Relaxed structures from a DFT study of S at the Σ9 (114)[1-10] symmetric tilt grain boundary in fcc Rh

They can include metastable forms and reference structures, such as a clean host or a free molecule. Learned potentials proposed many of the starting structures, and made any amorphous part.

A periodic cell (215 Rh and 1 S atoms), relaxed in r2SCAN with the first 32 atoms held:
216
Lattice="10.7498 0 0 5.3749 11.4019 0 0 0 24.5042" pbc="T T T"
Rh 3.359 2.843 0.064
Rh 6.047 2.843 0.064
Rh 8.734 2.843 0.064
Rh 11.422 2.843 0.064
Rh 6.047 10.683 0.658
Rh 8.734 10.683 0.658
Rh 11.422 10.683 0.658
Rh 14.109 10.683 0.658
Rh 3.359 6.33 1.08
Rh 6.047 6.33 1.08
Rh 8.734 6.33 1.08
Rh 11.422 6.33 1.08
Rh 2.016 1.375 1.727
Rh 4.703 1.375 1.727
Rh 7.39 1.375 1.727
Rh 10.078 1.375 1.727
Rh 3.359 7.076 22.777
Rh 6.047 7.076 22.777
Rh 8.734 7.076 22.777
Rh 11.422 7.076 22.777
Rh 2.016 0.629 23.424
Rh 4.703 0.629 23.424
Rh 7.39 0.629 23.424
Rh 10.078 0.629 23.424
Rh 4.703 4.982 23.847
Rh 7.39 4.982 23.847
Rh 10.078 4.982 23.847
Rh 12.766 4.982 23.847
Rh 4.703 8.544 24.44
Rh 7.39 8.544 24.44
Rh 10.078 8.544 24.44
Rh 12.766 8.544 24.44
Rh 2.013 4.12 2.226
Rh 4.7 4.123 2.236
Rh 7.391 4.123 2.235
Rh 10.078 4.12 2.227
Rh 6.045 8.621 2.24
Rh 8.733 8.623 2.24
Rh 11.421 8.623 2.239
Rh 14.108 8.623 2.24
Rh 6.047 11.059 3.198
Rh 8.734 11.061 3.197
Rh 11.421 11.06 3.197
Rh 14.11 11.061 3.197
Rh 4.701 6.621 3.377
Rh 7.392 6.621 3.377
Rh 10.079 6.62 3.376
Rh 12.764 6.62 3.376
Rh 3.356 2.266 3.845
Rh 6.046 2.265 3.84
Rh 8.736 2.266 3.844
Rh 11.421 2.265 3.847
Rh 4.702 9.162 4.443
Rh 7.39 9.162 4.443
Rh 10.077 9.161 4.443
Rh 12.765 9.162 4.443
Rh 3.353 4.727 4.661
Rh 6.046 4.723 4.655
Rh 8.74 4.727 4.662
Rh 11.421 4.725 4.656
Rh 2.017 0.374 5.328
Rh 4.704 0.372 5.325
Rh 7.39 0.372 5.325
Rh 10.076 0.375 5.328
Rh 6.046 7.222 5.629
Rh 8.74 7.225 5.635
Rh 11.422 7.221 5.634
Rh 14.103 7.225 5.636
Rh 4.7 2.846 6.121
Rh 7.394 2.845 6.121
Rh 2.011 2.853 6.13
Rh 10.083 2.853 6.13
Rh 6.046 9.875 6.628
Rh 8.734 9.867 6.627
Rh 11.421 9.866 6.627
Rh 14.108 9.867 6.627
Rh 4.7 5.319 6.92
Rh 7.393 5.319 6.92
Rh 10.097 5.327 6.954
Rh 12.746 5.327 6.954
Rh 0.672 0.974 7.601
Rh 3.359 0.966 7.596
Rh 6.047 0.973 7.588
Rh 8.734 0.967 7.596
Rh 4.701 7.928 7.811
Rh 7.392 7.928 7.811
Rh 10.091 7.919 7.825
Rh 12.752 7.92 7.825
Rh 3.358 3.425 8.391
Rh 6.047 3.429 8.388
Rh 8.735 3.425 8.391
Rh 11.422 3.447 8.424
Rh 7.387 10.482 8.877
Rh 10.074 10.49 8.87
Rh 12.767 10.49 8.87
Rh 15.455 10.481 8.877
Rh 6.046 6.028 9.047
Rh 3.361 6.028 9.054
Rh 8.731 6.028 9.055
Rh 11.422 6.076 9.271
Rh 2.015 1.569 10.022
Rh 4.702 1.571 10.016
Rh 7.393 1.571 10.016
Rh 10.08 1.569 10.02
Rh 6.047 8.477 10.007
Rh 8.73 8.474 10.013
Rh 11.422 8.541 10.016
Rh 14.114 8.475 10.013
Rh 2.056 4.276 10.519
Rh 4.715 4.288 10.512
Rh 7.379 4.288 10.512
Rh 10.039 4.275 10.518
Rh 6.046 10.762 11.175
Rh 8.74 10.767 11.169
Rh 11.421 10.817 11.158
Rh 14.101 10.767 11.168
Rh 3.478 6.397 11.552
Rh 6.047 6.405 11.591
Rh 8.615 6.398 11.552
S 11.42 6.55 11.733
Rh 3.371 2.843 12.199
Rh 6.046 2.842 12.195
Rh 8.722 2.843 12.198
Rh 11.421 2.845 12.177
Rh 10.08 8.428 12.324
Rh 12.761 8.425 12.326
Rh 4.702 8.553 12.323
Rh 7.389 8.553 12.323
Rh 2.019 0.712 12.904
Rh 4.7 0.705 12.919
Rh 7.392 0.705 12.919
Rh 10.073 0.711 12.904
Rh 4.7 5.058 13.342
Rh 7.393 5.06 13.344
Rh 10.097 5.168 13.253
Rh 12.746 5.169 13.254
Rh 6.046 10.025 13.974
Rh 8.748 10.011 13.961
Rh 11.421 10.015 13.96
Rh 14.094 10.011 13.961
Rh 2.007 2.805 14.467
Rh 4.702 2.77 14.497
Rh 7.393 2.771 14.497
Rh 10.086 2.805 14.467
Rh 6.048 7.279 14.484
Rh 8.713 7.286 14.525
Rh 14.133 7.286 14.525
Rh 11.422 7.314 14.624
Rh 2.019 0.344 15.438
Rh 4.704 0.333 15.449
Rh 7.39 0.333 15.449
Rh 10.075 0.345 15.438
Rh 3.35 4.781 15.609
Rh 6.047 4.779 15.628
Rh 8.743 4.781 15.61
Rh 11.422 4.786 15.606
Rh 4.703 9.149 16.095
Rh 7.392 9.15 16.095
Rh 10.076 9.145 16.103
Rh 12.768 9.145 16.103
Rh 3.357 2.236 16.688
Rh 6.047 2.234 16.696
Rh 8.736 2.236 16.688
Rh 11.422 2.239 16.677
Rh 4.704 6.681 16.904
Rh 7.388 6.681 16.904
Rh 10.072 6.674 16.913
Rh 12.77 6.674 16.913
Rh 6.046 11.031 17.575
Rh 8.731 11.028 17.58
Rh 11.421 11.026 17.584
Rh 14.111 11.028 17.58
Rh 2.013 4.176 17.871
Rh 4.698 4.179 17.871
Rh 7.395 4.179 17.871
Rh 10.08 4.176 17.872
Rh 6.047 8.555 18.376
Rh 8.734 8.555 18.382
Rh 11.422 8.553 18.384
Rh 14.11 8.555 18.382
Rh 2.012 1.532 18.874
Rh 4.699 1.526 18.877
Rh 7.393 1.526 18.877
Rh 10.08 1.532 18.874
Rh 3.36 6.08 19.179
Rh 6.046 6.08 19.176
Rh 8.733 6.08 19.178
Rh 11.422 6.078 19.18
Rh 7.39 10.429 19.851
Rh 10.077 10.429 19.854
Rh 12.767 10.429 19.854
Rh 15.454 10.429 19.851
Rh 3.358 3.468 20.058
Rh 6.046 3.469 20.053
Rh 8.734 3.468 20.058
Rh 11.421 3.467 20.061
Rh 4.702 7.968 20.659
Rh 7.389 7.968 20.659
Rh 10.077 7.969 20.662
Rh 12.764 7.969 20.662
Rh 0.671 0.922 21.129
Rh 3.357 0.923 21.129
Rh 6.046 0.923 21.127
Rh 8.735 0.922 21.13
Rh 4.704 5.36 21.31
Rh 7.388 5.361 21.31
Rh 10.076 5.362 21.308
Rh 12.766 5.362 21.308
Rh 2.015 2.924 22.265
Rh 4.703 2.924 22.262
Rh 7.389 2.924 22.262
Rh 10.077 2.924 22.265
Rh 6.045 9.823 22.279
Rh 8.732 9.824 22.28
Rh 11.42 9.825 22.279
Rh 14.109 9.824 22.28

A periodic cell (216 Rh and 1 S atoms), relaxed in r2SCAN with the first 32 atoms held:
217
Lattice="10.7498 0 0 5.3749 11.4019 0 0 0 24.5042" pbc="T T T"
Rh 3.359 2.843 0.064
Rh 6.047 2.843 0.064
Rh 8.734 2.843 0.064
Rh 11.422 2.843 0.064
Rh 6.047 10.683 0.658
Rh 8.734 10.683 0.658
Rh 11.422 10.683 0.658
Rh 14.109 10.683 0.658
Rh 3.359 6.33 1.08
Rh 6.047 6.33 1.08
Rh 8.734 6.33 1.08
Rh 11.422 6.33 1.08
Rh 2.016 1.375 1.727
Rh 4.703 1.375 1.727
Rh 7.39 1.375 1.727
Rh 10.078 1.375 1.727
Rh 3.359 7.076 22.777
Rh 6.047 7.076 22.777
Rh 8.734 7.076 22.777
Rh 11.422 7.076 22.777
Rh 2.016 0.629 23.424
Rh 4.703 0.629 23.424
Rh 7.39 0.629 23.424
Rh 10.078 0.629 23.424
Rh 4.703 4.982 23.847
Rh 7.39 4.982 23.847
Rh 10.078 4.982 23.847
Rh 12.766 4.982 23.847
Rh 4.703 8.544 24.44
Rh 7.39 8.544 24.44
Rh 10.078 8.544 24.44
Rh 12.766 8.544 24.44
Rh 2.015 4.129 2.207
Rh 4.705 4.131 2.208
Rh 7.39 4.124 2.221
Rh 10.075 4.131 2.208
Rh 6.047 8.627 2.232
Rh 8.733 8.627 2.232
Rh 11.421 8.623 2.236
Rh 14.108 8.622 2.236
Rh 6.04 11.062 3.178
Rh 8.741 11.061 3.179
Rh 11.431 11.053 3.175
Rh 14.1 11.053 3.174
Rh 4.704 6.631 3.37
Rh 7.391 6.631 3.365
Rh 10.078 6.631 3.37
Rh 12.766 6.629 3.37
Rh 3.366 2.272 3.825
Rh 6.055 2.268 3.826
Rh 8.726 2.267 3.825
Rh 11.415 2.271 3.826
Rh 4.701 9.172 4.435
Rh 7.39 9.169 4.429
Rh 10.08 9.172 4.435
Rh 12.765 9.171 4.445
Rh 3.364 4.736 4.633
Rh 6.053 4.733 4.63
Rh 8.727 4.733 4.63
Rh 11.416 4.736 4.633
Rh 2.016 0.359 5.276
Rh 4.726 0.374 5.267
Rh 7.391 0.367 5.319
Rh 10.056 0.374 5.267
Rh 6.057 7.249 5.619
Rh 8.724 7.25 5.619
Rh 11.417 7.246 5.622
Rh 14.115 7.246 5.622
Rh 2.016 2.883 6.031
Rh 7.39 2.847 6.114
Rh 4.744 2.866 6.07
Rh 10.038 2.867 6.07
Rh 6.047 9.856 6.618
Rh 8.734 9.856 6.619
Rh 11.419 9.873 6.634
Rh 14.112 9.874 6.634
Rh 7.391 5.328 6.913
Rh 4.723 5.365 6.877
Rh 10.059 5.365 6.877
Rh 12.766 5.37 6.888
Rh 0.562 0.891 7.506
Rh 3.471 0.891 7.505
Rh 6.069 0.96 7.6
Rh 8.714 0.96 7.6
Rh 4.707 7.935 7.822
Rh 7.391 7.928 7.826
Rh 10.075 7.935 7.822
Rh 12.766 7.941 7.821
Rh 3.472 3.544 8.343
Rh 11.31 3.544 8.343
Rh 6.073 3.423 8.399
Rh 8.709 3.423 8.398
S 2.016 1.983 8.664
Rh 7.391 10.45 8.935
Rh 10.084 10.454 8.929
Rh 12.766 10.466 8.904
Rh 15.447 10.454 8.928
Rh 3.358 6.043 9.053
Rh 6.048 6.018 9.051
Rh 8.733 6.018 9.051
Rh 11.423 6.044 9.053
Rh 6.046 8.441 10.038
Rh 8.737 8.441 10.038
Rh 11.421 8.461 10.041
Rh 14.111 8.46 10.041
Rh 4.728 1.563 10.07
Rh 7.393 1.553 10.073
Rh 10.056 1.564 10.07
Rh 4.71 4.305 10.546
Rh 7.391 4.298 10.53
Rh 10.072 4.305 10.546
Rh 12.766 4.297 10.549
Rh 2.018 1.389 10.658
Rh 11.428 10.76 11.206
Rh 14.104 10.759 11.206
Rh 6.029 10.65 11.305
Rh 8.753 10.649 11.305
Rh 3.353 6.383 11.593
Rh 6.048 6.378 11.593
Rh 8.733 6.378 11.593
Rh 11.428 6.383 11.593
Rh 6.046 2.869 12.231
Rh 8.734 2.87 12.231
Rh 3.373 2.917 12.305
Rh 11.408 2.915 12.305
Rh 4.692 8.495 12.369
Rh 7.39 8.49 12.38
Rh 10.088 8.495 12.369
Rh 12.765 8.525 12.35
Rh 4.706 0.734 12.936
Rh 7.391 0.725 12.933
Rh 10.075 0.734 12.936
Rh 2.015 0.662 13.088
Rh 4.707 5.1 13.382
Rh 7.391 5.082 13.37
Rh 10.075 5.1 13.382
Rh 12.765 5.096 13.391
Rh 6.039 10.006 14.025
Rh 8.742 10.006 14.025
Rh 11.422 10.028 13.993
Rh 14.108 10.028 13.993
Rh 4.715 2.785 14.543
Rh 7.391 2.783 14.527
Rh 10.067 2.786 14.543
Rh 6.049 7.28 14.53
Rh 8.733 7.28 14.529
Rh 11.422 7.283 14.524
Rh 14.11 7.283 14.524
Rh 2.016 2.785 14.574
Rh 4.706 0.341 15.479
Rh 7.391 0.342 15.469
Rh 10.076 0.342 15.479
Rh 2.016 0.329 15.568
Rh 3.361 4.789 15.668
Rh 6.05 4.784 15.663
Rh 8.732 4.784 15.663
Rh 11.42 4.789 15.668
Rh 4.699 9.14 16.127
Rh 7.392 9.135 16.139
Rh 10.084 9.14 16.126
Rh 12.766 9.139 16.117
Rh 3.369 2.237 16.739
Rh 6.052 2.233 16.732
Rh 8.729 2.233 16.732
Rh 11.412 2.237 16.739
Rh 4.702 6.681 16.933
Rh 7.39 6.678 16.935
Rh 10.077 6.682 16.933
Rh 12.765 6.683 16.936
Rh 6.032 11.018 17.626
Rh 8.748 11.017 17.626
Rh 11.425 11.023 17.605
Rh 14.104 11.023 17.605
Rh 2.016 4.181 17.907
Rh 4.707 4.181 17.906
Rh 7.391 4.178 17.906
Rh 10.075 4.181 17.906
Rh 6.045 8.551 18.407
Rh 8.737 8.551 18.407
Rh 11.424 8.553 18.401
Rh 14.107 8.553 18.401
Rh 2.015 1.52 18.907
Rh 4.708 1.52 18.908
Rh 7.39 1.519 18.908
Rh 10.072 1.52 18.908
Rh 3.36 6.081 19.199
Rh 6.048 6.082 19.198
Rh 8.733 6.082 19.199
Rh 11.421 6.081 19.199
Rh 7.391 10.424 19.883
Rh 10.082 10.424 19.88
Rh 12.766 10.424 19.876
Rh 15.45 10.424 19.881
Rh 3.36 3.463 20.077
Rh 6.047 3.462 20.079
Rh 8.733 3.463 20.079
Rh 11.42 3.463 20.077
Rh 4.7 7.967 20.674
Rh 7.389 7.967 20.675
Rh 10.079 7.968 20.674
Rh 12.764 7.967 20.674
Rh 0.671 0.92 21.146
Rh 3.359 0.92 21.146
Rh 6.047 0.918 21.148
Rh 8.733 0.918 21.148
Rh 4.702 5.358 21.318
Rh 7.39 5.359 21.318
Rh 10.078 5.358 21.318
Rh 12.765 5.358 21.318
Rh 2.015 2.923 22.274
Rh 4.703 2.923 22.274
Rh 7.39 2.923 22.275
Rh 10.077 2.922 22.274
Rh 6.045 9.821 22.292
Rh 8.734 9.822 22.293
Rh 11.422 9.821 22.298
Rh 14.107 9.821 22.297

A slab (216 Rh and 1 S atoms, net moment 2.3 μB), relaxed in r2SCAN with the first 32 atoms held:
217
Lattice="10.7498 0 0 5.3749 11.4019 0 0 0 37.09" pbc="T T F"
Rh 3.36 7.096 17.914
Rh 6.048 7.096 17.914
Rh 8.735 7.096 17.914
Rh 11.423 7.096 17.914
Rh 2.017 0.627 18.522
Rh 4.704 0.627 18.522
Rh 7.391 0.627 18.522
Rh 10.079 0.627 18.522
Rh 4.704 5.004 19.015
Rh 7.391 5.004 19.015
Rh 10.079 5.004 19.015
Rh 12.767 5.004 19.015
Rh 4.704 8.548 19.587
Rh 7.391 8.548 19.587
Rh 10.079 8.548 19.587
Rh 12.767 8.548 19.587
Rh 3.36 2.859 19.709
Rh 6.048 2.859 19.709
Rh 8.735 2.859 19.709
Rh 11.423 2.859 19.709
Rh 6.048 10.693 20.263
Rh 8.735 10.693 20.263
Rh 11.423 10.693 20.263
Rh 14.11 10.693 20.263
Rh 3.36 6.315 20.772
Rh 6.048 6.315 20.772
Rh 8.735 6.315 20.772
Rh 11.423 6.315 20.772
Rh 2.017 1.376 21.355
Rh 4.704 1.376 21.355
Rh 7.391 1.376 21.355
Rh 10.079 1.376 21.355
S 2.017 4.212 5.66
Rh 3.385 5.898 6.466
Rh 11.397 5.898 6.465
Rh 6.052 5.979 6.506
Rh 8.732 5.979 6.507
Rh 3.377 3.236 7.305
Rh 11.406 3.237 7.305
Rh 6.056 3.224 7.386
Rh 8.728 3.223 7.386
Rh 4.707 7.905 7.703
Rh 7.391 7.894 7.697
Rh 10.076 7.906 7.704
Rh 12.766 7.888 7.688
Rh 2.018 0.829 7.971
Rh 4.701 0.875 7.959
Rh 7.393 0.864 7.963
Rh 10.085 0.875 7.958
Rh 4.716 5.336 8.593
Rh 7.392 5.317 8.575
Rh 10.068 5.336 8.593
Rh 12.767 5.341 8.621
Rh 6.055 9.946 8.893
Rh 8.73 9.946 8.893
Rh 11.423 9.917 8.88
Rh 14.111 9.917 8.881
Rh 2.017 2.837 9.547
Rh 4.691 2.858 9.564
Rh 7.392 2.85 9.569
Rh 10.093 2.858 9.564
Rh 6.047 7.321 9.894
Rh 8.737 7.321 9.894
Rh 11.425 7.321 9.889
Rh 14.109 7.321 9.889
Rh 2.017 0.301 10.427
Rh 4.71 0.313 10.422
Rh 7.392 0.312 10.424
Rh 10.074 0.313 10.422
Rh 3.36 4.77 10.805
Rh 6.05 4.769 10.812
Rh 8.734 4.769 10.811
Rh 11.424 4.77 10.805
Rh 4.704 9.211 11.217
Rh 7.392 9.204 11.223
Rh 10.08 9.211 11.217
Rh 12.767 9.211 11.219
Rh 3.36 2.227 11.746
Rh 11.424 2.228 11.746
Rh 6.052 2.22 11.759
Rh 8.731 2.22 11.759
Rh 4.703 6.69 12.116
Rh 7.392 6.689 12.114
Rh 10.08 6.689 12.116
Rh 12.767 6.689 12.117
Rh 6.048 11.082 12.637
Rh 8.736 11.082 12.637
Rh 11.421 11.078 12.635
Rh 14.112 11.078 12.635
Rh 2.017 4.149 13.039
Rh 10.079 4.15 13.04
Rh 4.706 4.15 13.04
Rh 7.392 4.153 13.041
Rh 6.047 8.591 13.502
Rh 8.737 8.591 13.503
Rh 11.424 8.59 13.505
Rh 14.11 8.59 13.504
Rh 2.017 1.558 13.974
Rh 4.7 1.559 13.973
Rh 7.391 1.561 13.968
Rh 10.083 1.56 13.973
Rh 3.36 6.08 14.35
Rh 6.046 6.081 14.35
Rh 8.736 6.081 14.35
Rh 11.422 6.08 14.35
Rh 7.392 10.46 14.946
Rh 10.08 10.459 14.945
Rh 12.767 10.459 14.946
Rh 15.454 10.459 14.946
Rh 3.36 3.477 15.216
Rh 6.048 3.475 15.22
Rh 8.735 3.475 15.22
Rh 11.423 3.477 15.216
Rh 4.704 7.988 15.783
Rh 7.391 7.987 15.782
Rh 10.079 7.988 15.782
Rh 12.766 7.988 15.783
Rh 0.672 0.944 16.234
Rh 3.361 0.944 16.234
Rh 6.049 0.944 16.23
Rh 8.734 0.944 16.23
Rh 4.704 5.369 16.478
Rh 7.391 5.369 16.478
Rh 10.079 5.369 16.478
Rh 12.766 5.369 16.478
Rh 2.017 2.935 17.415
Rh 4.704 2.934 17.415
Rh 7.392 2.935 17.415
Rh 10.08 2.934 17.415
Rh 6.047 9.837 17.379
Rh 8.735 9.837 17.381
Rh 11.422 9.838 17.384
Rh 14.11 9.838 17.384
Rh 2.016 4.139 21.919
Rh 4.703 4.139 21.918
Rh 7.391 4.139 21.918
Rh 10.078 4.139 21.918
Rh 6.048 8.629 21.876
Rh 8.735 8.629 21.876
Rh 11.423 8.629 21.876
Rh 14.11 8.629 21.876
Rh 6.047 11.062 22.809
Rh 8.735 11.062 22.809
Rh 11.422 11.062 22.809
Rh 14.109 11.062 22.809
Rh 4.704 6.648 23.067
Rh 7.391 6.648 23.067
Rh 10.079 6.648 23.067
Rh 12.766 6.648 23.067
Rh 3.36 2.279 23.474
Rh 6.047 2.279 23.474
Rh 8.735 2.279 23.474
Rh 11.422 2.279 23.474
Rh 4.704 9.17 24.077
Rh 7.391 9.169 24.077
Rh 10.079 9.17 24.077
Rh 12.766 9.169 24.077
Rh 3.361 4.753 24.35
Rh 6.048 4.753 24.35
Rh 8.735 4.753 24.35
Rh 11.423 4.753 24.35
Rh 2.016 0.363 24.935
Rh 4.704 0.363 24.935
Rh 7.391 0.363 24.935
Rh 10.079 0.363 24.935
Rh 6.048 7.27 25.341
Rh 8.735 7.27 25.341
Rh 11.422 7.27 25.341
Rh 14.11 7.27 25.341
Rh 2.016 2.875 25.753
Rh 4.704 2.875 25.753
Rh 7.391 2.875 25.753
Rh 10.079 2.875 25.753
Rh 6.047 9.843 26.273
Rh 8.735 9.843 26.273
Rh 11.422 9.843 26.273
Rh 14.11 9.843 26.273
Rh 4.704 5.375 26.63
Rh 7.391 5.375 26.63
Rh 10.078 5.375 26.63
Rh 12.766 5.375 26.63
Rh 0.673 0.959 27.148
Rh 3.36 0.959 27.148
Rh 6.048 0.959 27.148
Rh 8.735 0.959 27.148
Rh 4.703 7.888 27.569
Rh 7.39 7.888 27.569
Rh 10.078 7.888 27.569
Rh 12.765 7.888 27.569
Rh 3.36 3.464 27.984
Rh 6.047 3.464 27.984
Rh 8.735 3.464 27.984
Rh 11.422 3.464 27.984
Rh 7.392 10.46 28.474
Rh 10.079 10.46 28.474
Rh 12.767 10.46 28.474
Rh 15.454 10.46 28.474
Rh 3.36 6.038 28.925
Rh 6.048 6.038 28.925
Rh 8.735 6.038 28.925
Rh 11.423 6.038 28.925
Rh 2.017 1.624 29.428
Rh 4.705 1.624 29.428
Rh 7.392 1.624 29.428
Rh 10.079 1.624 29.428
Rh 6.048 8.568 29.725
Rh 8.736 8.568 29.725
Rh 11.423 8.569 29.725
Rh 14.11 8.568 29.725
Rh 2.017 4.142 30.102
Rh 4.704 4.142 30.102
Rh 7.391 4.142 30.102
Rh 10.079 4.142 30.102
Rh 6.048 11.108 30.59
Rh 8.735 11.108 30.59
Rh 11.423 11.108 30.59
Rh 14.11 11.108 30.59

A slab (216 Rh and 1 S atoms, net moment 4.1 μB), relaxed in r2SCAN with the first 32 atoms held:
217
Lattice="10.7498 0 0 5.3749 11.4019 0 0 0 37.09" pbc="T T F"
Rh 3.36 7.096 17.914
Rh 6.048 7.096 17.914
Rh 8.735 7.096 17.914
Rh 11.423 7.096 17.914
Rh 2.017 0.627 18.522
Rh 4.704 0.627 18.522
Rh 7.391 0.627 18.522
Rh 10.079 0.627 18.522
Rh 4.704 5.004 19.015
Rh 7.391 5.004 19.015
Rh 10.079 5.004 19.015
Rh 12.767 5.004 19.015
Rh 4.704 8.548 19.587
Rh 7.391 8.548 19.587
Rh 10.079 8.548 19.587
Rh 12.767 8.548 19.587
Rh 3.36 2.859 19.709
Rh 6.048 2.859 19.709
Rh 8.735 2.859 19.709
Rh 11.423 2.859 19.709
Rh 6.048 10.693 20.263
Rh 8.735 10.693 20.263
Rh 11.423 10.693 20.263
Rh 14.11 10.693 20.263
Rh 3.36 6.315 20.772
Rh 6.048 6.315 20.772
Rh 8.735 6.315 20.772
Rh 11.423 6.315 20.772
Rh 2.017 1.376 21.355
Rh 4.704 1.376 21.355
Rh 7.391 1.376 21.355
Rh 10.079 1.376 21.355
Rh 3.361 5.948 6.499
Rh 6.048 5.948 6.499
Rh 8.736 5.948 6.499
Rh 11.423 5.948 6.499
Rh 3.36 3.237 7.383
Rh 6.047 3.237 7.383
Rh 8.735 3.237 7.383
Rh 11.422 3.237 7.383
Rh 4.704 7.885 7.696
Rh 7.391 7.885 7.696
Rh 10.079 7.885 7.696
Rh 12.766 7.885 7.696
Rh 2.015 0.884 7.955
Rh 4.702 0.884 7.955
Rh 7.39 0.884 7.955
Rh 10.077 0.884 7.955
Rh 4.704 5.325 8.581
Rh 7.392 5.325 8.581
Rh 10.079 5.325 8.581
Rh 12.767 5.325 8.581
Rh 6.048 9.922 8.884
Rh 8.736 9.922 8.884
Rh 11.423 9.922 8.884
Rh 14.11 9.922 8.884
Rh 2.017 2.854 9.572
Rh 4.704 2.854 9.572
Rh 7.392 2.854 9.572
Rh 10.079 2.854 9.572
Rh 6.048 7.319 9.897
Rh 8.736 7.319 9.897
Rh 11.423 7.319 9.898
Rh 14.111 7.319 9.898
Rh 2.017 0.31 10.415
Rh 4.704 0.31 10.415
Rh 7.392 0.31 10.415
Rh 10.079 0.31 10.415
Rh 3.361 4.776 10.81
Rh 6.048 4.776 10.81
Rh 8.735 4.776 10.81
Rh 11.423 4.776 10.81
Rh 4.705 9.212 11.216
Rh 7.392 9.212 11.216
Rh 10.08 9.212 11.216
Rh 12.767 9.212 11.216
Rh 3.361 2.223 11.752
Rh 6.048 2.223 11.752
Rh 8.735 2.223 11.752
Rh 11.423 2.223 11.752
Rh 4.704 6.691 12.118
Rh 7.392 6.691 12.118
Rh 10.079 6.691 12.118
Rh 12.767 6.691 12.118
Rh 6.048 11.081 12.632
Rh 8.736 11.081 12.632
Rh 11.423 11.081 12.632
Rh 14.11 11.081 12.632
Rh 2.017 4.149 13.04
Rh 4.705 4.149 13.04
Rh 7.392 4.149 13.04
Rh 10.079 4.149 13.04
Rh 6.048 8.592 13.503
Rh 8.736 8.592 13.503
Rh 11.423 8.592 13.503
Rh 14.11 8.592 13.503
Rh 2.017 1.558 13.975
Rh 4.704 1.558 13.975
Rh 7.391 1.558 13.975
Rh 10.079 1.558 13.975
Rh 3.36 6.081 14.351
Rh 6.047 6.081 14.351
Rh 8.735 6.081 14.351
Rh 11.422 6.081 14.351
Rh 7.392 10.46 14.943
Rh 10.08 10.46 14.943
Rh 12.767 10.46 14.944
Rh 15.454 10.46 14.943
Rh 3.361 3.476 15.217
Rh 6.048 3.476 15.217
Rh 8.735 3.476 15.217
Rh 11.423 3.476 15.217
Rh 4.704 7.988 15.782
Rh 7.391 7.989 15.782
Rh 10.078 7.988 15.782
Rh 12.766 7.988 15.782
Rh 0.673 0.943 16.233
Rh 3.361 0.943 16.233
Rh 6.048 0.943 16.233
Rh 8.736 0.943 16.233
Rh 4.704 5.368 16.478
Rh 7.391 5.369 16.478
Rh 10.079 5.368 16.478
Rh 12.766 5.369 16.478
Rh 2.017 2.935 17.414
Rh 4.704 2.935 17.415
Rh 7.392 2.935 17.415
Rh 10.079 2.934 17.415
Rh 6.047 9.837 17.381
Rh 8.734 9.837 17.382
Rh 11.422 9.837 17.381
Rh 14.109 9.837 17.382
Rh 2.016 4.14 21.916
Rh 4.703 4.139 21.919
Rh 7.391 4.135 21.912
Rh 10.078 4.138 21.92
Rh 6.048 8.629 21.875
Rh 8.734 8.629 21.874
Rh 11.422 8.629 21.877
Rh 14.111 8.629 21.877
Rh 6.047 11.062 22.809
Rh 8.735 11.062 22.809
Rh 11.422 11.061 22.809
Rh 14.11 11.061 22.809
Rh 4.701 6.648 23.067
Rh 7.391 6.649 23.068
Rh 10.082 6.649 23.067
Rh 12.766 6.649 23.068
Rh 3.36 2.279 23.475
Rh 6.048 2.277 23.474
Rh 8.735 2.277 23.474
Rh 11.422 2.279 23.475
Rh 4.704 9.171 24.078
Rh 7.391 9.174 24.077
Rh 10.079 9.171 24.078
Rh 12.766 9.17 24.079
Rh 6.048 4.75 24.347
Rh 8.736 4.75 24.347
Rh 3.361 4.755 24.349
Rh 11.423 4.755 24.349
Rh 2.017 0.363 24.937
Rh 4.703 0.362 24.936
Rh 7.392 0.36 24.935
Rh 10.08 0.362 24.936
Rh 6.053 7.265 25.328
Rh 8.73 7.265 25.327
Rh 11.421 7.273 25.347
Rh 14.112 7.273 25.347
Rh 2.016 2.872 25.75
Rh 4.704 2.874 25.754
Rh 7.392 2.873 25.755
Rh 10.078 2.874 25.754
Rh 6.049 9.839 26.273
Rh 8.734 9.839 26.273
Rh 11.422 9.841 26.28
Rh 14.11 9.841 26.28
Rh 4.707 5.378 26.627
Rh 7.391 5.373 26.624
Rh 10.075 5.378 26.627
Rh 12.766 5.372 26.628
Rh 0.671 0.959 27.151
Rh 3.362 0.959 27.151
Rh 6.05 0.956 27.154
Rh 8.733 0.956 27.155
Rh 4.704 7.891 27.571
Rh 7.391 7.884 27.566
Rh 10.078 7.891 27.57
Rh 12.766 7.885 27.576
Rh 3.356 3.473 27.976
Rh 6.046 3.463 27.987
Rh 8.736 3.463 27.987
Rh 11.426 3.473 27.976
Rh 7.392 10.457 28.479
Rh 10.074 10.462 28.478
Rh 12.766 10.463 28.453
Rh 15.459 10.462 28.478
Rh 3.363 6.031 28.915
Rh 6.046 6.036 28.919
Rh 8.737 6.036 28.919
Rh 11.421 6.031 28.915
Rh 2.017 1.629 29.428
Rh 4.701 1.635 29.422
Rh 7.392 1.628 29.43
Rh 10.083 1.635 29.423
Rh 6.06 8.562 29.723
Rh 8.724 8.561 29.723
Rh 11.407 8.538 29.781
Rh 14.128 8.538 29.781
Rh 2.016 4.138 30.102
Rh 4.703 4.144 30.104
Rh 7.392 4.144 30.102
Rh 10.08 4.144 30.105
Rh 6.057 11.122 30.587
Rh 8.727 11.122 30.587
Rh 11.407 11.107 30.625
Rh 14.125 11.107 30.624
S 12.766 9.406 31.471
